Relaxed structures: amorphous AlErO3 on GaN

The learned potential PET-MAD made the insulator by melting and quenching. DFT then relaxed each cell, the stacks only partly.

A periodic stack with two interfaces, and hydrogen caps where the channel is cut (Al23Er23Ga120H18N120O78), relaxed in r2SCAN:
382
Lattice="9.5674 5.5237 0 -9.5674 5.5237 0 0 0 45.8606" pbc="T T T"
Ga 4.772 2.825 -0.001
Ga 3.149 5.553 0.043
Ga -1.577 8.318 0.028
Ga 0.021 0.025 0.126
Ga -3.181 5.492 0.091
Ga 6.357 5.555 0.158
N -3.175 1.902 0.619
N 0.015 1.884 0.642
N 3.183 1.861 0.569
N -1.559 4.583 0.644
N 0.013 7.349 0.556
N -3.195 7.391 0.607
N 3.169 7.388 0.625
N 1.597 10.121 0.635
N -4.782 4.595 0.664
N 1.574 4.619 0.653
N 4.751 4.641 0.686
N 7.975 4.622 0.704
Ga 0.012 7.358 2.549
Ga 3.183 1.84 2.554
Ga -3.187 1.866 2.587
Ga 0.001 1.857 2.592
Ga -4.789 4.599 2.593
Ga -1.58 4.597 2.588
Ga 1.586 4.603 2.587
Ga 4.772 4.605 2.621
Ga -3.192 7.372 2.583
Ga 3.183 7.372 2.575
Ga -1.591 10.126 2.632
Ga 1.602 10.118 2.581
N 0 0 3.237
N -4.784 2.762 3.237
N -1.595 2.762 3.237
N 1.595 2.762 3.237
N 4.784 2.762 3.237
N -6.378 5.524 3.237
N -3.189 5.524 3.237
N 0 5.524 3.237
N 3.189 5.524 3.237
N 6.378 5.524 3.237
N -1.595 8.286 3.237
N 1.595 8.286 3.237
Ga 0 0 5.194
Ga -4.784 2.762 5.194
Ga -1.595 2.762 5.194
Ga 1.595 2.762 5.194
Ga 4.784 2.762 5.194
Ga -6.378 5.524 5.194
Ga -3.189 5.524 5.194
Ga 0 5.524 5.194
Ga 3.189 5.524 5.194
Ga 6.378 5.524 5.194
Ga -1.595 8.286 5.194
Ga 1.595 8.286 5.194
N -3.189 1.841 5.835
N 0 1.841 5.835
N 3.189 1.841 5.835
N -7.973 4.603 5.835
N -4.784 4.603 5.835
N -1.595 4.603 5.835
N 1.595 4.603 5.835
N 4.784 4.603 5.835
N 7.973 4.603 5.835
N -3.189 7.365 5.835
N 0 7.365 5.835
N 3.189 7.365 5.835
Ga -3.189 1.841 7.792
Ga 0 1.841 7.792
Ga 3.189 1.841 7.792
Ga -7.973 4.603 7.792
Ga -4.784 4.603 7.792
Ga -1.595 4.603 7.792
Ga 1.595 4.603 7.792
Ga 4.784 4.603 7.792
Ga 7.973 4.603 7.792
Ga -3.189 7.365 7.792
Ga 0 7.365 7.792
Ga 3.189 7.365 7.792
N 0 0 8.432
N -4.784 2.762 8.432
N -1.595 2.762 8.432
N 1.595 2.762 8.432
N 4.784 2.762 8.432
N -6.378 5.524 8.432
N -3.189 5.524 8.432
N 0 5.524 8.432
N 3.189 5.524 8.432
N 6.378 5.524 8.432
N -1.595 8.286 8.432
N 1.595 8.286 8.432
Ga 0 0 10.389
Ga -4.784 2.762 10.389
Ga -1.595 2.762 10.389
Ga 1.595 2.762 10.389
Ga 4.784 2.762 10.389
Ga -6.378 5.524 10.389
Ga -3.189 5.524 10.389
Ga 0 5.524 10.389
Ga 3.189 5.524 10.389
Ga 6.378 5.524 10.389
Ga -1.595 8.286 10.389
Ga 1.595 8.286 10.389
N -3.189 1.841 11.029
N 0 1.841 11.029
N 3.189 1.841 11.029
N -7.973 4.603 11.029
N -4.784 4.603 11.029
N -1.595 4.603 11.029
N 1.595 4.603 11.029
N 4.784 4.603 11.029
N 7.973 4.603 11.029
N -3.189 7.365 11.029
N 0 7.365 11.029
N 3.189 7.365 11.029
H -3.189 1.841 12.049
H 0 1.841 12.049
H 3.189 1.841 12.049
H -7.973 4.603 12.049
H -1.595 4.603 12.049
H 4.784 4.603 12.049
H -3.189 7.365 12.049
H 0 7.365 12.049
H 3.189 7.365 12.049
H -3.189 1.841 16.009
H 0 1.841 16.009
H 3.189 1.841 16.009
H -7.973 4.603 16.009
H -1.595 4.603 16.009
H 4.784 4.603 16.009
H -3.189 7.365 16.009
H 0 7.365 16.009
H 3.189 7.365 16.009
N -3.189 1.841 17.029
N 0 1.841 17.029
N 3.189 1.841 17.029
N -7.973 4.603 17.029
N -4.784 4.603 17.029
N -1.595 4.603 17.029
N 1.595 4.603 17.029
N 4.784 4.603 17.029
N 7.973 4.603 17.029
N -3.189 7.365 17.029
N 0 7.365 17.029
N 3.189 7.365 17.029
Ga 0 0 17.669
Ga -4.784 2.762 17.669
Ga -1.595 2.762 17.669
Ga 1.595 2.762 17.669
Ga 4.784 2.762 17.669
Ga -6.378 5.524 17.669
Ga -3.189 5.524 17.669
Ga 0 5.524 17.669
Ga 3.189 5.524 17.669
Ga 6.378 5.524 17.669
Ga -1.595 8.286 17.669
Ga 1.595 8.286 17.669
N 0 0 19.626
N -4.784 2.762 19.626
N -1.595 2.762 19.626
N 1.595 2.762 19.626
N 4.784 2.762 19.626
N -6.378 5.524 19.626
N -3.189 5.524 19.626
N 0 5.524 19.626
N 3.189 5.524 19.626
N 6.378 5.524 19.626
N -1.595 8.286 19.626
N 1.595 8.286 19.626
Ga -3.189 1.841 20.266
Ga 0 1.841 20.266
Ga 3.189 1.841 20.266
Ga -7.973 4.603 20.266
Ga -4.784 4.603 20.266
Ga -1.595 4.603 20.266
Ga 1.595 4.603 20.266
Ga 4.784 4.603 20.266
Ga 7.973 4.603 20.266
Ga -3.189 7.365 20.266
Ga 0 7.365 20.266
Ga 3.189 7.365 20.266
N -3.189 1.841 22.223
N 0 1.841 22.223
N 3.189 1.841 22.223
N -7.973 4.603 22.223
N -4.784 4.603 22.223
N -1.595 4.603 22.223
N 1.595 4.603 22.223
N 4.784 4.603 22.223
N 7.973 4.603 22.223
N -3.189 7.365 22.223
N 0 7.365 22.223
N 3.189 7.365 22.223
Ga 0 0 22.863
Ga -4.784 2.762 22.863
Ga -1.595 2.762 22.863
Ga 1.595 2.762 22.863
Ga 4.784 2.762 22.863
Ga -6.378 5.524 22.863
Ga -3.189 5.524 22.863
Ga 0 5.524 22.863
Ga 3.189 5.524 22.863
Ga 6.378 5.524 22.863
Ga -1.595 8.286 22.863
Ga 1.595 8.286 22.863
N 0 0 24.82
N -4.784 2.762 24.82
N -1.595 2.762 24.82
N 1.595 2.762 24.82
N 4.784 2.762 24.82
N -6.378 5.524 24.82
N -3.189 5.524 24.82
N 0 5.524 24.82
N 3.189 5.524 24.82
N 6.378 5.524 24.82
N -1.595 8.286 24.82
N 1.595 8.286 24.82
Ga -3.19 1.847 25.472
Ga -0.009 1.84 25.46
Ga -4.784 4.6 25.451
Ga -1.599 4.595 25.455
Ga 1.594 4.6 25.478
Ga 4.782 4.597 25.486
Ga 7.967 4.603 25.461
Ga -6.371 7.365 25.47
Ga -3.185 7.368 25.453
Ga 0.004 7.366 25.5
Ga 3.192 7.37 25.469
Ga 1.599 10.122 25.486
N -0.027 1.813 27.409
N -3.199 1.853 27.413
N -4.783 4.599 27.384
N -1.624 4.572 27.39
N 1.586 4.575 27.444
N 7.954 4.604 27.406
N -6.359 7.359 27.418
N -3.155 7.362 27.383
N 3.205 7.373 27.411
N 4.77 4.58 27.456
N 0.019 7.357 27.498
N 1.607 10.11 27.466
Ga 1.584 2.697 28.012
Ga -3.199 5.525 27.972
Ga 3.188 5.539 28.044
Ga -0.012 11.021 28.013
Ga -1.611 2.746 28.097
Ga -4.778 2.772 28.069
Ga -6.344 5.526 28.054
Ga -0.046 5.479 28.057
Ga 6.345 5.546 28.055
Ga -4.743 8.252 28.109
Ga -1.595 8.3 28.064
Ga 1.639 8.261 28.145
O 1.506 2.45 29.869
O -4.737 2.933 29.916
O -0.217 5.133 29.854
O -6.141 5.443 29.907
O -3.234 5.549 29.865
O 2.961 5.714 29.864
O 6.441 5.68 29.875
O -4.545 7.909 29.89
O -1.805 8.491 29.923
O -0.13 10.93 29.911
O -1.51 2.739 29.957
O 1.86 8.308 30.008
Al 7.778 4.807 30.621
Al -4.638 4.526 30.722
Al -2.895 7.202 30.717
Al -0.124 1.785 30.917
Er 1.493 4.398 30.86
Al -1.55 4.478 31.009
Al 2.71 7.077 30.991
Er -7.937 4.648 31.215
Er -6.058 7.265 31.386
Er 6.106 7.318 31.522
O -3.171 3.986 31.808
O -1.655 6.184 31.841
O 8.162 6.315 31.808
O 1.353 1.188 32.013
O -0.222 3.43 31.983
O 7.077 4.1 32.097
O 1.583 6.138 32.082
O -5.708 4.946 32.229
O -3.954 7.279 32.215
O 3.887 3.875 32.278
O 3.885 7.308 32.298
Al 5.542 3.449 32.786
O 1.25 8.831 32.806
Er -0.082 7.102 33.132
Al 7.449 5.274 33.458
Er -3.539 5.515 33.63
O 6.341 6.617 33.635
Er 2.875 5.362 33.814
Er 3.316 8.931 33.812
Er 0.285 2.128 33.884
O 8.998 5.509 34.218
O 2.222 3.277 34.296
O 6.216 3.915 34.343
O -4.242 3.65 34.493
O 0.955 6.041 34.618
O -5.036 6.86 34.729
O -2.027 6.455 34.935
Al 3.009 2.063 35.318
O -0.709 3.271 35.413
O 3.893 6.383 35.538
Er 5.864 7.419 35.587
O 2.326 9.438 35.66
O 1.447 1.286 35.837
Er -3.459 8.011 35.989
Er 0.397 10.371 35.972
Er -0.404 5.28 36.105
O 3.738 2.786 36.764
O 8.262 6.141 36.902
O -1.169 8.851 36.869
O 5.789 4.583 37.103
O -4.401 3.29 37.23
Er 3.573 4.915 37.231
Er 0.008 2.374 37.315
O 1.155 4.414 37.51
Al 7.437 4.769 37.616
Er 2.961 8.879 37.584
O -1.717 4.352 37.794
O -3.749 6.466 37.828
Al -3.538 4.668 37.893
O 1.425 7.34 37.928
Al -0.056 8.365 38.292
O 0.953 9.854 38.36
Er -5.833 7.136 38.608
O -6.064 5.011 38.96
O 1.588 1.706 39.18
O -1.84 9.674 39.223
O -1.139 2.078 39.31
O 3.274 5.424 39.285
O -0.736 7.084 39.313
Al -1.683 3.745 39.502
Er 1.074 5.721 39.464
O -3.356 4.32 39.637
O 4.771 3.113 39.707
Er -2.82 7.354 39.857
Al 0.346 2.332 40.273
Er -7.795 5.101 40.324
O -0.148 4.051 40.398
Al 4.026 4.476 40.547
Al -1.453 9.89 40.886
Al -4.371 4.566 41.091
O -4.335 6.32 41.192
O 0.224 9.369 41.207
O -6.003 3.945 41.571
O -2.388 8.577 41.6
O 0.659 1.401 41.683
O 1.341 6.044 41.682
O 4.953 5.401 41.807
O 2.934 3.905 41.9
O -3.074 3.677 42.024
O 7.764 5.683 41.987
O -1.667 6.082 41.996
Er -0.01 7.493 42.435
Er 6.109 7.121 42.641
Al 1.603 4.768 42.947
Er -3.398 7.174 42.93
Al -1.806 4.61 43.031
Al 4.196 4.425 43.104
Al 0.13 1.784 43.302
Al 3.243 9.165 43.309
Al 7.913 4.825 43.538
O -1.411 2.786 43.802
O 1.317 2.943 43.944
O 0.006 5.301 43.873
O 1.715 8.343 43.867
O 4.877 3.082 44.009
O -6.266 5.228 44.03
O 4.604 8.136 43.97
O -1.491 8.622 44.037
O -0.233 0.233 44.145
O 2.992 5.277 44.074
O -2.924 5.442 44.158
O 6.434 5.561 44.19
Ga 1.596 8.306 45.73
Ga -1.565 2.774 45.794
Ga 1.596 2.818 45.795
Ga -6.365 5.518 45.793
Ga -0.001 5.49 45.763
Ga 4.765 8.295 45.82

A periodic stack with two interfaces, and hydrogen caps where the channel is cut (Al23Er23Ga120H18N120O78), relaxed in r2SCAN:
382
Lattice="9.5674 5.5237 0 -9.5674 5.5237 0 0 0 46.0542" pbc="T T T"
Ga 1.585 2.758 0.018
Ga -1.68 8.287 0.037
Ga 4.733 2.776 0.132
Ga 3.161 5.542 0.075
Ga 1.563 8.302 0.091
Ga -0.051 5.538 0.171
N -0.032 1.856 0.575
N -7.992 4.614 0.635
N -4.813 4.584 0.585
N -1.668 4.602 0.609
N 4.785 4.648 0.613
N 7.963 4.621 0.604
N -6.423 7.316 0.622
N 6.333 7.331 0.57
N 1.577 4.589 0.691
N -3.247 7.368 0.701
N -0.05 7.402 0.667
N 3.174 7.373 0.655
Ga 6.368 7.355 2.549
Ga -0.008 1.841 2.561
Ga -7.975 4.614 2.583
Ga -4.788 4.603 2.551
Ga -1.62 4.597 2.58
Ga 1.597 4.596 2.63
Ga 4.796 4.619 2.586
Ga 7.97 4.613 2.562
Ga -6.387 7.348 2.593
Ga -3.192 7.358 2.618
Ga -0.008 7.38 2.623
Ga 3.196 7.37 2.606
N 0 0 3.237
N -4.784 2.762 3.237
N -1.595 2.762 3.237
N 1.595 2.762 3.237
N 4.784 2.762 3.237
N -6.378 5.524 3.237
N -3.189 5.524 3.237
N 0 5.524 3.237
N 3.189 5.524 3.237
N 6.378 5.524 3.237
N -1.595 8.286 3.237
N 1.595 8.286 3.237
Ga 0 0 5.194
Ga -4.784 2.762 5.194
Ga -1.595 2.762 5.194
Ga 1.595 2.762 5.194
Ga 4.784 2.762 5.194
Ga -6.378 5.524 5.194
Ga -3.189 5.524 5.194
Ga 0 5.524 5.194
Ga 3.189 5.524 5.194
Ga 6.378 5.524 5.194
Ga -1.595 8.286 5.194
Ga 1.595 8.286 5.194
N -3.189 1.841 5.834
N 0 1.841 5.834
N 3.189 1.841 5.834
N -7.973 4.603 5.834
N -4.784 4.603 5.834
N -1.595 4.603 5.834
N 1.595 4.603 5.834
N 4.784 4.603 5.834
N 7.973 4.603 5.834
N -3.189 7.365 5.834
N 0 7.365 5.834
N 3.189 7.365 5.834
Ga -3.189 1.841 7.792
Ga 0 1.841 7.792
Ga 3.189 1.841 7.792
Ga -7.973 4.603 7.792
Ga -4.784 4.603 7.792
Ga -1.595 4.603 7.792
Ga 1.595 4.603 7.792
Ga 4.784 4.603 7.792
Ga 7.973 4.603 7.792
Ga -3.189 7.365 7.792
Ga 0 7.365 7.792
Ga 3.189 7.365 7.792
N 0 0 8.432
N -4.784 2.762 8.432
N -1.595 2.762 8.432
N 1.595 2.762 8.432
N 4.784 2.762 8.432
N -6.378 5.524 8.432
N -3.189 5.524 8.432
N 0 5.524 8.432
N 3.189 5.524 8.432
N 6.378 5.524 8.432
N -1.595 8.286 8.432
N 1.595 8.286 8.432
Ga 0 0 10.389
Ga -4.784 2.762 10.389
Ga -1.595 2.762 10.389
Ga 1.595 2.762 10.389
Ga 4.784 2.762 10.389
Ga -6.378 5.524 10.389
Ga -3.189 5.524 10.389
Ga 0 5.524 10.389
Ga 3.189 5.524 10.389
Ga 6.378 5.524 10.389
Ga -1.595 8.286 10.389
Ga 1.595 8.286 10.389
N -3.189 1.841 11.029
N 0 1.841 11.029
N 3.189 1.841 11.029
N -7.973 4.603 11.029
N -4.784 4.603 11.029
N -1.595 4.603 11.029
N 1.595 4.603 11.029
N 4.784 4.603 11.029
N 7.973 4.603 11.029
N -3.189 7.365 11.029
N 0 7.365 11.029
N 3.189 7.365 11.029
H -3.189 1.841 12.049
H 0 1.841 12.049
H 3.189 1.841 12.049
H -7.973 4.603 12.049
H -1.595 4.603 12.049
H 4.784 4.603 12.049
H -3.189 7.365 12.049
H 0 7.365 12.049
H 3.189 7.365 12.049
H -3.189 1.841 16.009
H 0 1.841 16.009
H 3.189 1.841 16.009
H -7.973 4.603 16.009
H -1.595 4.603 16.009
H 4.784 4.603 16.009
H -3.189 7.365 16.009
H 0 7.365 16.009
H 3.189 7.365 16.009
N -3.189 1.841 17.029
N 0 1.841 17.029
N 3.189 1.841 17.029
N -7.973 4.603 17.029
N -4.784 4.603 17.029
N -1.595 4.603 17.029
N 1.595 4.603 17.029
N 4.784 4.603 17.029
N 7.973 4.603 17.029
N -3.189 7.365 17.029
N 0 7.365 17.029
N 3.189 7.365 17.029
Ga 0 0 17.669
Ga -4.784 2.762 17.669
Ga -1.595 2.762 17.669
Ga 1.595 2.762 17.669
Ga 4.784 2.762 17.669
Ga -6.378 5.524 17.669
Ga -3.189 5.524 17.669
Ga 0 5.524 17.669
Ga 3.189 5.524 17.669
Ga 6.378 5.524 17.669
Ga -1.595 8.286 17.669
Ga 1.595 8.286 17.669
N 0 0 19.626
N -4.784 2.762 19.626
N -1.595 2.762 19.626
N 1.595 2.762 19.626
N 4.784 2.762 19.626
N -6.378 5.524 19.626
N -3.189 5.524 19.626
N 0 5.524 19.626
N 3.189 5.524 19.626
N 6.378 5.524 19.626
N -1.595 8.286 19.626
N 1.595 8.286 19.626
Ga -3.189 1.841 20.266
Ga 0 1.841 20.266
Ga 3.189 1.841 20.266
Ga -7.973 4.603 20.266
Ga -4.784 4.603 20.266
Ga -1.595 4.603 20.266
Ga 1.595 4.603 20.266
Ga 4.784 4.603 20.266
Ga 7.973 4.603 20.266
Ga -3.189 7.365 20.266
Ga 0 7.365 20.266
Ga 3.189 7.365 20.266
N -3.189 1.841 22.223
N 0 1.841 22.223
N 3.189 1.841 22.223
N -7.973 4.603 22.223
N -4.784 4.603 22.223
N -1.595 4.603 22.223
N 1.595 4.603 22.223
N 4.784 4.603 22.223
N 7.973 4.603 22.223
N -3.189 7.365 22.223
N 0 7.365 22.223
N 3.189 7.365 22.223
Ga 0 0 22.863
Ga -4.784 2.762 22.863
Ga -1.595 2.762 22.863
Ga 1.595 2.762 22.863
Ga 4.784 2.762 22.863
Ga -6.378 5.524 22.863
Ga -3.189 5.524 22.863
Ga 0 5.524 22.863
Ga 3.189 5.524 22.863
Ga 6.378 5.524 22.863
Ga -1.595 8.286 22.863
Ga 1.595 8.286 22.863
N 0 0 24.82
N -4.784 2.762 24.82
N -1.595 2.762 24.82
N 1.595 2.762 24.82
N 4.784 2.762 24.82
N -6.378 5.524 24.82
N -3.189 5.524 24.82
N 0 5.524 24.82
N 3.189 5.524 24.82
N 6.378 5.524 24.82
N -1.595 8.286 24.82
N 1.595 8.286 24.82
Ga 4.79 4.602 25.45
Ga -3.186 1.842 25.487
Ga 0.007 1.842 25.492
Ga 3.183 1.842 25.493
Ga -7.975 4.611 25.475
Ga -4.772 4.612 25.501
Ga -1.588 4.599 25.489
Ga 1.6 4.597 25.47
Ga 7.975 4.62 25.476
Ga -3.189 7.355 25.464
Ga 0.004 7.358 25.471
Ga 3.195 7.368 25.471
N 0.044 1.849 27.449
N -3.168 1.855 27.433
N -7.955 4.616 27.412
N 1.638 4.592 27.41
N 4.809 4.581 27.364
N 7.998 4.651 27.413
N -3.167 7.337 27.42
N 0.012 7.341 27.43
N 3.215 7.375 27.432
N -4.713 4.636 27.477
N -1.536 4.585 27.456
N -6.376 7.361 27.462
Ga 3.242 5.52 28.009
Ga -4.759 8.277 28.007
Ga -1.589 8.323 27.978
Ga 1.602 8.293 28.027
Ga 0.031 0.02 28.118
Ga -1.555 2.728 28.096
Ga -4.755 2.767 28.084
Ga 1.61 2.776 28.147
Ga -6.357 5.511 28.096
Ga -3.081 5.529 28.137
Ga 0.073 5.496 28.077
Ga 6.377 5.53 28.108
O 3.278 5.299 29.846
O -1.692 8.418 29.785
O -1.537 2.661 29.948
O -4.796 2.979 29.925
O 0.328 5.271 29.947
O -6.412 5.47 29.935
O 6.033 5.512 29.864
O -4.698 8.304 29.883
O 1.525 8.426 29.857
O 0.026 0.056 29.98
O 1.607 2.874 30.036
O -2.598 5.536 30.076
Al 4.808 4.503 30.595
Al 1.926 4.572 30.799
Al -1.027 5.522 31.028
Er -0.138 9.171 30.974
Er -3.09 3.461 31.098
Er 3.09 9.138 31.089
Er -3.104 7.682 31.237
Er -6.558 7.141 31.3
Er -0.473 1.522 31.494
O 3.426 3.777 31.736
O -0.874 7.084 31.902
O 5.918 4.181 32.16
O -4.514 6.446 32.21
O 1.588 5.465 32.302
O -1.514 4.479 32.392
O 1.41 8.391 32.636
O -2.476 1.733 32.712
O -6.791 5.231 32.66
O -0.485 10.618 32.695
O 1.239 2.081 32.761
O -4.672 3.553 32.806
Al 0.677 6.808 32.853
Al -5.159 5.275 33.317
Er 4.087 4.4 33.605
Al -3.759 2.307 33.758
Er 7.263 5.009 33.883
Er 1.253 10.096 34.061
O 5.146 6.261 34.417
Al 1.313 2.383 34.494
O 0.046 6.438 34.451
O 5.771 3.443 34.639
Er -1.4 4.695 34.625
O -4.986 6.087 34.858
O 2.739 3.407 35.019
O -3.316 3.409 35.082
O -0.7 9.303 35.14
O -0.148 3.059 35.233
O -8.113 6.35 35.336
Al -3.908 7.398 35.346
O -6.457 3.802 35.516
Al -0.719 7.575 35.528
O -2.289 6.727 35.595
Al -4.752 3.61 36.141
O 7.256 6.047 36.126
Al 5.486 6.097 36.253
Al 2.923 4.105 36.675
Er -6.462 6.091 36.747
O 2.088 5.632 36.785
O 4.664 7.509 36.862
O 4.689 4.659 37.043
O -4.485 7.463 37.044
Er -1.086 2.405 37.12
O -1.458 4.567 37.087
O 0.154 7.65 37.052
Er 2.392 7.844 37.106
O -4.672 4.801 37.379
Er -0.567 9.969 37.422
O 2.547 2.742 37.737
O -7.896 4.771 37.821
Er -2.979 5.98 37.94
Al 5.369 3.344 38.067
Er 0.357 5.466 38.117
O -2.475 8.671 38.373
O -1.048 0.735 38.591
O -0.076 3.314 39.014
O 2.489 7.97 39.199
O -0.919 6.608 39.488
O -0.278 9.458 39.516
O 1.919 5.178 39.596
O 4.632 3.274 39.711
Er 2.194 3.137 39.909
O -3.726 6.179 39.855
Al -1.565 8.337 39.941
Er 1.828 9.848 39.969
Al 8.369 5.675 40.253
Al -0.765 3.055 40.593
Al -4.835 7.116 40.692
Er 2.914 6.639 40.777
O 7.091 4.489 40.906
O -6.535 6.582 40.885
O -1.851 1.745 41.068
Al 5.191 4.255 41.221
Al -0.56 6.257 41.206
O 4.94 6.04 41.425
O 0.201 10.909 41.44
O -1.138 4.591 41.47
O 0.69 2.681 41.605
O -1.165 7.842 41.667
O 2.823 8.784 41.787
O 3.402 3.973 41.85
O 1.077 6.224 42.014
O -3.989 8.043 41.982
Er -8.002 6.425 42.712
Er 6.203 7.222 42.789
Er -1.264 9.771 42.895
Er -0.208 3.834 43.267
Al 3.133 9.048 43.466
Al 3.229 3.8 43.553
Al -3.548 7.546 43.615
Al 1.47 6.458 43.683
O 6.613 5.527 43.994
O -1.773 2.767 44.138
O 1.749 2.865 44.136
O -6.6 5.186 44.087
O -9.478 5.474 44.134
O 4.615 8.248 44.087
O 2.889 5.444 44.227
O -3.493 5.922 44.189
O 4.582 2.93 44.33
O 1.762 8.093 44.268
O -2.082 8.334 44.286
O 0.106 5.635 44.396
Ga -6.4 5.48 45.94
Ga 6.404 5.502 45.867
Ga -3.257 5.559 45.947
Ga -1.669 2.749 45.992
Ga 9.561 5.522 45.962
Ga 4.762 8.275 45.975
